Relaxed structures: amorphous Ba2Y2O5 on GaN

The learned potential PET-MAD made the insulator by melting and quenching. DFT then relaxed each cell, the stacks only partly.

A periodic stack with two interfaces, and hydrogen caps where the channel is cut (Ba22Ga120H18N120O64Y22), relaxed in r2SCAN:
366
Lattice="9.5674 5.5237 0 -9.5674 5.5237 0 0 0 51.2845" pbc="T T T"
Ga 6.318 5.559 0.012
Ga -0.008 0.015 0.414
Ga 1.585 8.263 0.379
N 1.522 4.589 0.521
N -1.617 4.6 0.628
N 4.718 4.592 0.592
N -6.332 7.35 0.588
N 3.191 7.348 0.632
N -3.114 7.393 0.566
N -3.193 1.851 0.683
N 0.037 1.859 0.662
N -4.795 4.601 0.656
N 7.942 4.662 0.724
N -0.015 7.363 0.667
N 1.593 10.122 0.697
Ga 3.2 1.848 2.54
Ga 1.581 4.604 2.504
Ga 4.765 4.593 2.542
Ga -3.188 7.366 2.538
Ga -3.187 1.844 2.593
Ga 0.006 1.879 2.624
Ga -4.778 4.604 2.578
Ga -1.6 4.608 2.559
Ga -0.025 7.344 2.622
Ga 3.218 7.343 2.609
Ga -7.952 4.612 2.681
Ga 7.944 4.599 2.656
N 0 0 3.237
N -4.784 2.762 3.237
N -1.595 2.762 3.237
N 1.595 2.762 3.237
N 4.784 2.762 3.237
N -6.378 5.524 3.237
N -3.189 5.524 3.237
N 0 5.524 3.237
N 3.189 5.524 3.237
N 6.378 5.524 3.237
N -1.595 8.286 3.237
N 1.595 8.286 3.237
Ga 0 0 5.194
Ga -4.784 2.762 5.194
Ga -1.595 2.762 5.194
Ga 1.595 2.762 5.194
Ga 4.784 2.762 5.194
Ga -6.378 5.524 5.194
Ga -3.189 5.524 5.194
Ga 0 5.524 5.194
Ga 3.189 5.524 5.194
Ga 6.378 5.524 5.194
Ga -1.595 8.286 5.194
Ga 1.595 8.286 5.194
N -3.189 1.841 5.835
N 0 1.841 5.835
N 3.189 1.841 5.835
N -7.973 4.603 5.835
N -4.784 4.603 5.835
N -1.595 4.603 5.835
N 1.595 4.603 5.835
N 4.784 4.603 5.835
N 7.973 4.603 5.835
N -3.189 7.365 5.835
N 0 7.365 5.835
N 3.189 7.365 5.835
Ga -3.189 1.841 7.792
Ga 0 1.841 7.792
Ga 3.189 1.841 7.792
Ga -7.973 4.603 7.792
Ga -4.784 4.603 7.792
Ga -1.595 4.603 7.792
Ga 1.595 4.603 7.792
Ga 4.784 4.603 7.792
Ga 7.973 4.603 7.792
Ga -3.189 7.365 7.792
Ga 0 7.365 7.792
Ga 3.189 7.365 7.792
N 0 0 8.432
N -4.784 2.762 8.432
N -1.595 2.762 8.432
N 1.595 2.762 8.432
N 4.784 2.762 8.432
N -6.378 5.524 8.432
N -3.189 5.524 8.432
N 0 5.524 8.432
N 3.189 5.524 8.432
N 6.378 5.524 8.432
N -1.595 8.286 8.432
N 1.595 8.286 8.432
Ga 0 0 10.389
Ga -4.784 2.762 10.389
Ga -1.595 2.762 10.389
Ga 1.595 2.762 10.389
Ga 4.784 2.762 10.389
Ga -6.378 5.524 10.389
Ga -3.189 5.524 10.389
Ga 0 5.524 10.389
Ga 3.189 5.524 10.389
Ga 6.378 5.524 10.389
Ga -1.595 8.286 10.389
Ga 1.595 8.286 10.389
N -3.189 1.841 11.029
N 0 1.841 11.029
N 3.189 1.841 11.029
N -7.973 4.603 11.029
N -4.784 4.603 11.029
N -1.595 4.603 11.029
N 1.595 4.603 11.029
N 4.784 4.603 11.029
N 7.973 4.603 11.029
N -3.189 7.365 11.029
N 0 7.365 11.029
N 3.189 7.365 11.029
H -3.189 1.841 12.049
H 0 1.841 12.049
H 3.189 1.841 12.049
H -7.973 4.603 12.049
H -1.595 4.603 12.049
H 4.784 4.603 12.049
H -3.189 7.365 12.049
H 0 7.365 12.049
H 3.189 7.365 12.049
H -3.189 1.841 16.009
H 0 1.841 16.009
H 3.189 1.841 16.009
H -7.973 4.603 16.009
H -1.595 4.603 16.009
H 4.784 4.603 16.009
H -3.189 7.365 16.009
H 0 7.365 16.009
H 3.189 7.365 16.009
N -3.189 1.841 17.029
N 0 1.841 17.029
N 3.189 1.841 17.029
N -7.973 4.603 17.029
N -4.784 4.603 17.029
N -1.595 4.603 17.029
N 1.595 4.603 17.029
N 4.784 4.603 17.029
N 7.973 4.603 17.029
N -3.189 7.365 17.029
N 0 7.365 17.029
N 3.189 7.365 17.029
Ga 0 0 17.669
Ga -4.784 2.762 17.669
Ga -1.595 2.762 17.669
Ga 1.595 2.762 17.669
Ga 4.784 2.762 17.669
Ga -6.378 5.524 17.669
Ga -3.189 5.524 17.669
Ga 0 5.524 17.669
Ga 3.189 5.524 17.669
Ga 6.378 5.524 17.669
Ga -1.595 8.286 17.669
Ga 1.595 8.286 17.669
N 0 0 19.626
N -4.784 2.762 19.626
N -1.595 2.762 19.626
N 1.595 2.762 19.626
N 4.784 2.762 19.626
N -6.378 5.524 19.626
N -3.189 5.524 19.626
N 0 5.524 19.626
N 3.189 5.524 19.626
N 6.378 5.524 19.626
N -1.595 8.286 19.626
N 1.595 8.286 19.626
Ga -3.189 1.841 20.266
Ga 0 1.841 20.266
Ga 3.189 1.841 20.266
Ga -7.973 4.603 20.266
Ga -4.784 4.603 20.266
Ga -1.595 4.603 20.266
Ga 1.595 4.603 20.266
Ga 4.784 4.603 20.266
Ga 7.973 4.603 20.266
Ga -3.189 7.365 20.266
Ga 0 7.365 20.266
Ga 3.189 7.365 20.266
N -3.189 1.841 22.223
N 0 1.841 22.223
N 3.189 1.841 22.223
N -7.973 4.603 22.223
N -4.784 4.603 22.223
N -1.595 4.603 22.223
N 1.595 4.603 22.223
N 4.784 4.603 22.223
N 7.973 4.603 22.223
N -3.189 7.365 22.223
N 0 7.365 22.223
N 3.189 7.365 22.223
Ga 0 0 22.863
Ga -4.784 2.762 22.863
Ga -1.595 2.762 22.863
Ga 1.595 2.762 22.863
Ga 4.784 2.762 22.863
Ga -6.378 5.524 22.863
Ga -3.189 5.524 22.863
Ga 0 5.524 22.863
Ga 3.189 5.524 22.863
Ga 6.378 5.524 22.863
Ga -1.595 8.286 22.863
Ga 1.595 8.286 22.863
N 0 0 24.82
N -4.784 2.762 24.82
N -1.595 2.762 24.82
N 1.595 2.762 24.82
N 4.784 2.762 24.82
N -6.378 5.524 24.82
N -3.189 5.524 24.82
N 0 5.524 24.82
N 3.189 5.524 24.82
N 6.378 5.524 24.82
N -1.595 8.286 24.82
N 1.595 8.286 24.82
Ga -0.024 1.857 25.336
Ga -7.922 4.583 25.405
Ga 1.593 4.648 25.428
Ga 7.921 4.577 25.442
Ga -6.334 7.35 25.447
Ga -4.771 4.6 25.526
Ga -1.599 4.611 25.502
Ga 4.79 4.598 25.518
Ga -3.195 7.35 25.517
Ga -0.002 7.362 25.497
Ga 3.192 7.372 25.509
Ga 6.359 7.366 25.542
N -0.003 1.814 27.291
N -7.896 4.629 27.348
N 3.225 1.872 27.425
N -1.584 4.584 27.435
N 1.586 4.613 27.386
N -0.004 7.344 27.429
N 3.153 7.384 27.445
N -1.612 10.115 27.422
N -4.786 4.633 27.47
N 4.82 4.6 27.456
N -3.201 7.331 27.456
N 6.345 7.381 27.514
Ga 0.026 10.995 27.5
Ga 1.59 2.759 27.571
Ga -1.586 2.744 28.096
Ga -0.004 5.505 28.133
Ga 3.213 5.542 28.093
Ga -1.604 8.24 28.114
Ga 1.559 8.318 28.096
Ga -4.849 2.807 28.229
Ga -3.162 5.487 28.183
Ga 6.363 5.542 28.234
Ga -6.352 5.569 28.159
Ga -4.732 8.306 28.204
O -0.998 2.556 29.785
O 1.126 8.849 29.786
O 3.145 5.346 29.858
O -1.691 8.227 29.906
O -3.063 5.265 30.02
O 0.07 5.416 29.961
O 6.526 5.437 30.045
O -6.491 5.834 29.977
O -4.745 8.16 30.041
O 4.33 8.485 29.986
Ba 9.218 5.65 30.646
Ba 2.152 3.378 30.757
Y -1.344 4.221 31.19
Y -0.032 7.403 31.193
Y 2.727 9.472 31.231
Y -4.572 6.218 31.27
Y -3.103 9.161 31.381
Ba 4.317 6.493 31.638
O 1.942 7.639 32.27
O -8.308 5.22 32.448
O -1.107 9.038 32.418
O -0.241 2.83 32.56
O -0.996 5.911 32.564
O -5.363 4.791 32.749
O -4.092 7.643 32.916
O 2.902 3.971 33.016
O 5.944 5.049 33.087
Ba 1.845 1.654 33.795
Ba 8.095 6.05 33.927
Ba 0.662 4.854 34.235
Ba 1.44 8.972 34.308
Y 4.592 3.866 34.361
Ba -1.836 7.676 34.431
Ba -4.897 5.457 35.232
O -0.519 9.779 35.725
O 3.792 5.358 35.877
O -7.363 5.476 35.862
O 3.66 2.357 35.954
O 0.365 2.922 35.966
O 6.963 6.71 36.062
O -0.535 6.18 36.189
O -3.339 8.942 36.233
Y 4.831 7.147 36.602
O -3.655 3.652 36.978
Y 1.852 1.819 37.188
Y -1.452 2.808 37.18
Y 7.636 4.886 37.234
O 2.815 8.186 37.24
Y 1.211 9.761 37.472
Y 4.459 3.864 37.567
Ba 1.41 5.917 37.727
O -0.402 0.921 37.789
Ba -2.25 7.065 37.968
O 5.274 5.913 38.285
O 2.512 3.481 38.522
O -0.579 9.021 38.557
O -7.615 5.689 38.888
Ba -4.928 3.82 39.236
O -3.73 8.891 39.288
O -0.822 3.231 39.37
O -3.3 5.564 39.814
Y 0.063 1.196 39.948
O 0.474 6.188 40.2
Y 5.788 5.36 40.374
Y -1.362 5.095 40.701
Ba 1.976 3.99 40.993
O 7.905 5.808 40.958
O 5.392 7.493 41.01
Ba -0.326 8.574 41.042
Ba -4.366 7.27 41.402
O 1.228 1.705 41.717
O 4.345 4.664 41.861
O -1.887 6.96 42.042
Y -2.335 2.106 42.38
O -1.273 3.947 42.48
Ba 3.604 7.271 42.686
O 2.481 9.418 43.666
O -3.994 2.816 43.836
Ba 0.97 0.58 43.892
O -4.48 6.296 43.983
O -1.618 1.024 44.105
Ba -2.056 5.647 44.262
Y -5.45 4.575 44.893
Ba 5.395 3.13 45.169
Y -3.063 1.801 45.558
O -6.688 5.58 46.474
O -2.454 7.229 46.49
O -4.571 3.316 46.606
O 5.973 5.46 46.632
O -1.651 2.887 46.777
O 3.539 3.332 46.928
Ba 0.594 4.056 47.921
Ba 2.856 8.728 48.02
Y -6.248 6.985 48.124
Ba 8.281 5.801 48.211
Y -3.142 3.572 48.329
Y 4.662 4.728 48.272
Y -2.214 7.173 48.554
O 2.969 5.611 49.307
O -0.459 5.851 49.347
O -4.54 8.182 49.301
O 1.698 2.396 49.35
O -3.335 5.478 49.398
O -1.492 2.618 49.482
O -6.626 5.236 49.464
O 6.32 5.45 49.515
O 4.814 8.235 49.466
O -1.138 8.824 49.497
Ga 3.114 5.52 51.122
Ga -0.093 5.552 51.123
Ga 1.636 2.713 51.152
Ga -6.359 5.497 51.222
Ga -3.213 5.506 51.243
Ga -4.727 8.276 51.161
Ga -1.512 8.413 51.249
Ga -1.596 2.749 51.274
Ga -4.763 2.761 51.259

A periodic stack with two interfaces, and hydrogen caps where the channel is cut (Ba22Ga120H18N120O64Y22), relaxed in r2SCAN:
366
Lattice="9.5674 5.5237 0 -9.5674 5.5237 0 0 0 50.4022" pbc="T T T"
Ga 1.506 2.785 0.057
Ga 0.018 10.993 0.058
N -0.084 1.814 0.634
N -3.225 1.885 0.618
N 3.179 1.899 0.613
N -7.926 4.584 0.618
N -4.808 4.641 0.607
N 1.574 4.634 0.634
N 4.814 4.637 0.591
N 3.175 7.32 0.563
Ga -1.58 8.274 0.587
N -1.596 4.639 0.655
N 7.963 4.612 0.704
N -3.201 7.364 0.694
N 0.048 7.385 0.677
Ga 4.784 4.615 2.542
Ga 3.193 7.353 2.528
Ga -0.018 1.845 2.58
Ga 3.186 1.845 2.564
Ga -3.196 1.854 2.557
Ga -7.954 4.595 2.566
Ga -4.794 4.602 2.554
Ga -1.594 4.603 2.582
Ga 1.601 4.611 2.571
Ga 0.05 7.345 2.643
Ga 7.967 4.648 2.657
Ga -3.231 7.343 2.653
N 0 0 3.237
N -4.784 2.762 3.237
N -1.595 2.762 3.237
N 1.595 2.762 3.237
N 4.784 2.762 3.237
N -6.378 5.524 3.237
N -3.189 5.524 3.237
N 0 5.524 3.237
N 3.189 5.524 3.237
N 6.378 5.524 3.237
N -1.595 8.286 3.237
N 1.595 8.286 3.237
Ga 0 0 5.194
Ga -4.784 2.762 5.194
Ga -1.595 2.762 5.194
Ga 1.595 2.762 5.194
Ga 4.784 2.762 5.194
Ga -6.378 5.524 5.194
Ga -3.189 5.524 5.194
Ga 0 5.524 5.194
Ga 3.189 5.524 5.194
Ga 6.378 5.524 5.194
Ga -1.595 8.286 5.194
Ga 1.595 8.286 5.194
N -3.189 1.841 5.835
N 0 1.841 5.835
N 3.189 1.841 5.835
N -7.973 4.603 5.835
N -4.784 4.603 5.835
N -1.595 4.603 5.835
N 1.595 4.603 5.835
N 4.784 4.603 5.835
N 7.973 4.603 5.835
N -3.189 7.365 5.835
N 0 7.365 5.835
N 3.189 7.365 5.835
Ga -3.189 1.841 7.792
Ga 0 1.841 7.792
Ga 3.189 1.841 7.792
Ga -7.973 4.603 7.792
Ga -4.784 4.603 7.792
Ga -1.595 4.603 7.792
Ga 1.595 4.603 7.792
Ga 4.784 4.603 7.792
Ga 7.973 4.603 7.792
Ga -3.189 7.365 7.792
Ga 0 7.365 7.792
Ga 3.189 7.365 7.792
N 0 0 8.432
N -4.784 2.762 8.432
N -1.595 2.762 8.432
N 1.595 2.762 8.432
N 4.784 2.762 8.432
N -6.378 5.524 8.432
N -3.189 5.524 8.432
N 0 5.524 8.432
N 3.189 5.524 8.432
N 6.378 5.524 8.432
N -1.595 8.286 8.432
N 1.595 8.286 8.432
Ga 0 0 10.389
Ga -4.784 2.762 10.389
Ga -1.595 2.762 10.389
Ga 1.595 2.762 10.389
Ga 4.784 2.762 10.389
Ga -6.378 5.524 10.389
Ga -3.189 5.524 10.389
Ga 0 5.524 10.389
Ga 3.189 5.524 10.389
Ga 6.378 5.524 10.389
Ga -1.595 8.286 10.389
Ga 1.595 8.286 10.389
N -3.189 1.841 11.029
N 0 1.841 11.029
N 3.189 1.841 11.029
N -7.973 4.603 11.029
N -4.784 4.603 11.029
N -1.595 4.603 11.029
N 1.595 4.603 11.029
N 4.784 4.603 11.029
N 7.973 4.603 11.029
N -3.189 7.365 11.029
N 0 7.365 11.029
N 3.189 7.365 11.029
H -3.189 1.841 12.049
H 0 1.841 12.049
H 3.189 1.841 12.049
H -7.973 4.603 12.049
H -1.595 4.603 12.049
H 4.784 4.603 12.049
H -3.189 7.365 12.049
H 0 7.365 12.049
H 3.189 7.365 12.049
H -3.189 1.841 16.009
H 0 1.841 16.009
H 3.189 1.841 16.009
H -7.973 4.603 16.009
H -1.595 4.603 16.009
H 4.784 4.603 16.009
H -3.189 7.365 16.009
H 0 7.365 16.009
H 3.189 7.365 16.009
N -3.189 1.841 17.029
N 0 1.841 17.029
N 3.189 1.841 17.029
N -7.973 4.603 17.029
N -4.784 4.603 17.029
N -1.595 4.603 17.029
N 1.595 4.603 17.029
N 4.784 4.603 17.029
N 7.973 4.603 17.029
N -3.189 7.365 17.029
N 0 7.365 17.029
N 3.189 7.365 17.029
Ga 0 0 17.669
Ga -4.784 2.762 17.669
Ga -1.595 2.762 17.669
Ga 1.595 2.762 17.669
Ga 4.784 2.762 17.669
Ga -6.378 5.524 17.669
Ga -3.189 5.524 17.669
Ga 0 5.524 17.669
Ga 3.189 5.524 17.669
Ga 6.378 5.524 17.669
Ga -1.595 8.286 17.669
Ga 1.595 8.286 17.669
N 0 0 19.626
N -4.784 2.762 19.626
N -1.595 2.762 19.626
N 1.595 2.762 19.626
N 4.784 2.762 19.626
N -6.378 5.524 19.626
N -3.189 5.524 19.626
N 0 5.524 19.626
N 3.189 5.524 19.626
N 6.378 5.524 19.626
N -1.595 8.286 19.626
N 1.595 8.286 19.626
Ga -3.189 1.841 20.266
Ga 0 1.841 20.266
Ga 3.189 1.841 20.266
Ga -7.973 4.603 20.266
Ga -4.784 4.603 20.266
Ga -1.595 4.603 20.266
Ga 1.595 4.603 20.266
Ga 4.784 4.603 20.266
Ga 7.973 4.603 20.266
Ga -3.189 7.365 20.266
Ga 0 7.365 20.266
Ga 3.189 7.365 20.266
N -3.189 1.841 22.223
N 0 1.841 22.223
N 3.189 1.841 22.223
N -7.973 4.603 22.223
N -4.784 4.603 22.223
N -1.595 4.603 22.223
N 1.595 4.603 22.223
N 4.784 4.603 22.223
N 7.973 4.603 22.223
N -3.189 7.365 22.223
N 0 7.365 22.223
N 3.189 7.365 22.223
Ga 0 0 22.863
Ga -4.784 2.762 22.863
Ga -1.595 2.762 22.863
Ga 1.595 2.762 22.863
Ga 4.784 2.762 22.863
Ga -6.378 5.524 22.863
Ga -3.189 5.524 22.863
Ga 0 5.524 22.863
Ga 3.189 5.524 22.863
Ga 6.378 5.524 22.863
Ga -1.595 8.286 22.863
Ga 1.595 8.286 22.863
N 0 0 24.82
N -4.784 2.762 24.82
N -1.595 2.762 24.82
N 1.595 2.762 24.82
N 4.784 2.762 24.82
N -6.378 5.524 24.82
N -3.189 5.524 24.82
N 0 5.524 24.82
N 3.189 5.524 24.82
N 6.378 5.524 24.82
N -1.595 8.286 24.82
N 1.595 8.286 24.82
Ga 0.002 7.361 25.346
Ga 1.579 4.579 25.415
Ga 7.982 4.641 25.425
Ga 3.201 7.386 25.41
Ga -3.185 1.847 25.51
Ga 3.178 1.836 25.496
Ga -4.777 4.602 25.527
Ga -1.584 4.604 25.528
Ga 4.8 4.598 25.462
Ga -3.222 7.349 25.451
Ga 1.602 10.119 25.513
Ga -0.003 1.827 25.551
N -0.096 7.392 27.25
N 1.58 4.554 27.358
N 4.772 4.625 27.435
N 7.993 4.645 27.362
N -6.405 7.335 27.427
N 3.206 7.372 27.352
N -3.172 1.841 27.451
N 0.006 1.755 27.536
N -4.713 4.595 27.496
N -1.497 4.647 27.514
N -3.248 7.391 27.45
N 1.65 10 27.475
Ga -1.647 8.34 27.638
Ga 3.134 5.534 27.733
Ga 0.135 5.646 28.035
Ga 1.527 8.09 27.987
Ga 4.692 2.782 28.142
Ga -6.346 5.497 28.136
Ga 6.418 5.526 28.134
Ga 4.797 8.246 28.138
Ga 1.586 2.728 28.159
Ga -1.575 2.759 28.186
Ga -3.119 5.558 28.186
Ga 0.063 10.896 28.232
O 1.263 6.639 29.346
O 4.526 2.926 29.935
O 6.553 5.192 29.891
O 0.117 10.279 29.949
O -1.75 2.87 29.992
O 1.614 3.012 29.954
O -6.388 5.554 29.95
O -2.93 5.767 30.003
O 4.57 8.058 29.954
Y -3.511 3.93 31.053
Ba 4.316 5.338 31.073
Ba 2.321 9.043 31.061
Y 3.003 1.8 31.233
Ba -2.821 8.176 31.2
Ba -1.274 0.796 31.42
Ba 0.227 4.392 31.539
O -5.19 4.208 32.475
O -2.101 3.895 32.733
O -5.051 7.905 32.733
O 6.136 5.469 32.849
O 1.387 2.005 32.851
O 2.195 5.684 33.07
O -1.775 7.912 33.701
Ba 4.321 7.506 33.891
Ba -3.88 5.937 33.995
Ba 2.8 3.625 34.467
Y 6.874 4.234 34.472
Ba -1.37 2.716 34.826
Ba 0.545 6.837 34.784
Ba -8.02 5.535 35.059
O 8.34 5.58 35.339
O 2.487 8.558 35.333
O 0.367 4.409 35.84
O -3.881 2.509 35.864
O -5.338 5.709 36.042
O 5.392 4.109 36.051
Y -5.468 3.76 36.925
O 1.583 1.68 37.037
Ba 6.542 6.175 37.382
Ba -5.3 7.766 37.603
Y 0.654 3.648 37.888
O 2.464 9.433 38.439
O -3.972 3.732 38.666
O 2.6 4.057 38.756
Y -8.33 5.804 38.799
O -0.546 5.228 39.192
O -0.15 2.094 39.373
Y -2.74 5.26 39.514
O -3.788 7.164 39.736
Ba 0.907 7.463 39.739
O 5.965 5.661 39.887
O 0.065 9.96 40.076
Y 3.994 4.88 40.206
O -7.113 6.395 40.464
Ba -5.632 3.3 40.659
O 2.807 6.382 40.978
Ba -2.228 9.221 41.047
Ba -2.166 1.977 41.125
Ba 1.223 3.333 41.211
O -3.636 4.824 41.412
Y -5.142 6.682 41.558
O 4.056 3.41 41.809
Y -8.559 5.204 41.977
O 8.488 5.743 42.555
O 1.173 8.612 42.605
O -6.471 5.054 42.812
O -1.287 3.769 43.146
O 1.366 1.828 43.278
O 4.893 8.095 43.305
O -2.056 8.543 43.455
Y -3.405 4.327 43.675
O -4.404 6.416 43.693
Ba 3.895 5.016 44.028
Y 2.916 8.625 44.017
Ba -0.173 6.933 44.189
Y 8.123 4.953 44.549
Y -6.636 6.487 44.584
Y -0.068 2.792 44.652
Y -3.521 7.936 44.922
O 6.117 4.643 45.313
O 2.441 6.84 45.285
O 3.841 2.753 45.494
O -1.364 1.416 45.696
O -6.323 4.532 45.713
O -0.036 9.36 45.786
O -3.258 4.097 45.909
O 0.325 4.581 45.939
O -2.029 6.886 46.049
O 1.438 1.278 46.266
Ba 5.722 6.892 46.763
Y -1.569 4.944 47.171
Y 1.522 10.018 47.16
Y 1.627 6.192 47.302
Y -4.753 4.706 47.435
Y 3.084 2.646 47.583
Y -0.366 1.557 47.693
Ba -1.936 8.753 47.876
O 3.09 5.137 48.413
O 1.558 8.17 48.418
O -4.941 2.921 48.514
O -1.698 3.046 48.506
O -6.437 5.778 48.458
O -4.57 8.272 48.541
O -3.163 5.648 48.57
O 6.849 5.634 48.556
O -0.128 5.862 48.578
O 0.056 10.722 48.642
O 1.245 2.739 48.664
Ga -1.666 2.828 50.342
Ga 4.817 2.797 50.345
Ga 3.194 5.461 50.26
Ga -6.388 5.594 50.322
Ga 6.403 5.585 50.307
Ga 1.624 8.279 50.271
Ga 4.744 8.306 50.328
Ga -3.186 5.535 50.382
Ga -0.019 5.546 50.372
